Relaxed structures: P-3m1 HfS2(0001) on F-43m BN(110)

4 cells of HfS2(0001) on 5 of BN(110), with [11-20] along [001]; the film is strained by +1.5% and −0.5% in the plane and −0.1% along its normal. The learned potential PET-MAD placed the film on the substrate, for up to three pairs of terminations. DFT then relaxed up to 6 Å on each side of the interface, with the rest of the substrate held and the rest of the film rigid, and the same atoms of each slab alone.

The interface (55 B, 16 Hf, 55 N and 32 S atoms), relaxed in r2SCAN+rVV10:
158
Lattice="0 3.6106 0 -12.7653 0 0 0 0 50.4" pbc="T T F"
N -11.489 2.765 7.089
N -8.936 2.765 7.089
N -6.383 2.765 7.089
N -3.83 2.765 7.089
N -1.277 2.765 7.089
B -10.213 3.421 7.308
B -7.66 3.421 7.308
B -5.107 3.421 7.308
B -2.554 3.421 7.308
B -0.001 3.421 7.308
N -10.213 0.923 8.329
N -7.66 0.923 8.329
N -5.106 0.923 8.329
N -2.553 0.923 8.329
N 0 0.923 8.329
B -11.489 1.801 8.312
B -8.936 1.801 8.312
B -6.383 1.801 8.312
B -3.83 1.801 8.312
B -1.277 1.801 8.312
N -11.489 2.706 9.636
N -8.936 2.706 9.636
N -6.383 2.706 9.636
N -3.83 2.706 9.636
N -1.277 2.706 9.636
B -10.212 3.607 9.653
B -7.659 3.607 9.653
B -5.106 3.607 9.653
B -2.553 3.607 9.653
B 0 3.607 9.653
N -10.212 0.903 10.905
N -7.659 0.903 10.905
N -5.106 0.903 10.905
N -2.553 0.903 10.905
N 0 0.903 10.905
B -11.489 1.805 10.905
B -8.936 1.805 10.905
B -6.383 1.805 10.905
B -3.83 1.805 10.905
B -1.276 1.805 10.905
B -10.212 0 12.181
B -7.659 0 12.181
B -5.106 0 12.181
B -2.553 0 12.181
B 0 0 12.181
N -11.489 2.708 12.181
N -8.936 2.708 12.181
N -6.383 2.708 12.181
N -3.83 2.708 12.181
N -1.276 2.708 12.181
N -10.212 0.903 13.458
N -7.659 0.903 13.458
N -5.106 0.903 13.458
N -2.553 0.903 13.458
N 0 0.903 13.458
B -11.489 1.805 13.458
B -8.936 1.805 13.458
B -6.383 1.805 13.458
B -3.83 1.805 13.458
B -1.276 1.805 13.458
B -10.212 0 14.734
B -7.659 0 14.734
B -5.106 0 14.734
B -2.553 0 14.734
B 0 0 14.734
N -11.489 2.708 14.734
N -8.936 2.708 14.734
N -6.383 2.708 14.734
N -3.83 2.708 14.734
N -1.276 2.708 14.734
N -10.212 0.903 16.011
N -7.659 0.903 16.011
N -5.106 0.903 16.011
N -2.553 0.903 16.011
N 0 0.903 16.011
B -11.489 1.805 16.011
B -8.936 1.805 16.011
B -6.383 1.805 16.011
B -3.83 1.805 16.011
B -1.276 1.805 16.011
N -11.491 2.704 17.279
N -8.935 2.704 17.279
N -6.382 2.703 17.283
N -3.828 2.703 17.283
N -1.277 2.7 17.281
B -10.213 3.6 17.267
B -7.659 3.6 17.268
B -5.105 3.602 17.274
B -2.551 3.601 17.269
B -0.003 3.601 17.269
N -10.215 0.914 18.586
N -7.664 0.914 18.589
N -5.111 0.914 18.597
N -2.557 0.914 18.591
N 0.001 0.915 18.588
B -11.489 1.792 18.611
B -8.94 1.791 18.611
B -6.387 1.791 18.619
B -3.833 1.792 18.619
B -1.278 1.788 18.614
B -10.218 3.422 19.617
B -7.663 3.424 19.622
B -5.109 3.425 19.636
B -2.555 3.423 19.622
B -0.001 3.422 19.618
N -11.492 2.753 19.826
N -8.942 2.76 19.825
N -6.388 2.758 19.837
N -3.83 2.758 19.838
N -1.276 2.759 19.827
S -11.484 0.387 22.931
S -5.11 0.386 22.91
S -8.287 2.176 22.946
S -1.903 2.175 22.941
Hf -4.027 2.184 24.341
Hf -7.22 0.376 24.368
Hf -0.841 0.377 24.372
Hf -10.409 2.186 24.361
S -9.341 0.379 25.793
S -2.969 0.378 25.781
S -12.527 2.183 25.796
S -6.134 2.182 25.789
S -11.451 0.374 28.756
S -5.069 0.374 28.756
S -8.26 2.179 28.756
S -1.878 2.179 28.756
Hf -7.184 0.375 30.185
Hf -0.801 0.375 30.185
Hf -10.375 2.18 30.185
Hf -3.992 2.18 30.185
S -9.303 0.376 31.614
S -2.921 0.376 31.614
S -12.495 2.181 31.614
S -6.112 2.181 31.614
S -11.451 0.374 34.633
S -5.069 0.374 34.633
S -8.26 2.179 34.633
S -1.878 2.179 34.633
Hf -7.184 0.375 36.062
Hf -0.801 0.375 36.062
Hf -10.375 2.18 36.062
Hf -3.992 2.18 36.062
S -9.303 0.376 37.491
S -2.921 0.376 37.491
S -12.495 2.181 37.491
S -6.112 2.181 37.491
S -11.425 0.372 40.498
S -5.042 0.372 40.498
S -8.234 2.177 40.498
S -1.851 2.177 40.498
Hf -7.159 0.367 41.924
Hf -0.776 0.367 41.924
Hf -10.35 2.172 41.924
Hf -3.967 2.172 41.924
S -9.275 0.373 43.351
S -2.892 0.373 43.351
S -12.466 2.178 43.351
S -6.083 2.178 43.351

The strained slab of P-3m1 HfS2(0001) alone (16 Hf and 32 S atoms), relaxed in r2SCAN+rVV10:
48
Lattice="0 3.6106 0 -12.7653 0 0 0 0 33.6" pbc="T T F"
S -11.494 0.376 6.577
S -5.11 0.376 6.576
S -8.301 2.181 6.577
S -1.918 2.181 6.577
Hf -7.225 0.371 8.004
Hf -0.843 0.375 8.005
Hf -10.416 2.183 8.003
Hf -4.034 2.176 8.002
S -9.342 0.377 9.428
S -2.961 0.376 9.429
S -12.533 2.182 9.429
S -6.151 2.181 9.428
S -11.456 0.37 12.429
S -5.074 0.37 12.429
S -8.265 2.175 12.429
S -1.882 2.175 12.429
Hf -7.188 0.37 13.858
Hf -0.806 0.37 13.858
Hf -10.379 2.176 13.858
Hf -3.997 2.176 13.858
S -9.308 0.371 15.287
S -2.925 0.371 15.287
S -12.499 2.176 15.287
S -6.116 2.176 15.287
S -11.456 0.37 18.306
S -5.074 0.37 18.306
S -8.265 2.175 18.306
S -1.882 2.175 18.306
Hf -7.188 0.37 19.735
Hf -0.806 0.37 19.735
Hf -10.379 2.176 19.735
Hf -3.997 2.176 19.735
S -9.308 0.371 21.164
S -2.925 0.371 21.164
S -12.499 2.176 21.164
S -6.116 2.176 21.164
S -11.43 0.367 24.171
S -5.047 0.367 24.171
S -8.238 2.172 24.171
S -1.856 2.172 24.171
Hf -7.163 0.362 25.597
Hf -0.781 0.362 25.597
Hf -10.355 2.167 25.597
Hf -3.972 2.167 25.597
S -9.279 0.368 27.024
S -2.897 0.368 27.024
S -12.471 2.174 27.024
S -6.088 2.174 27.024
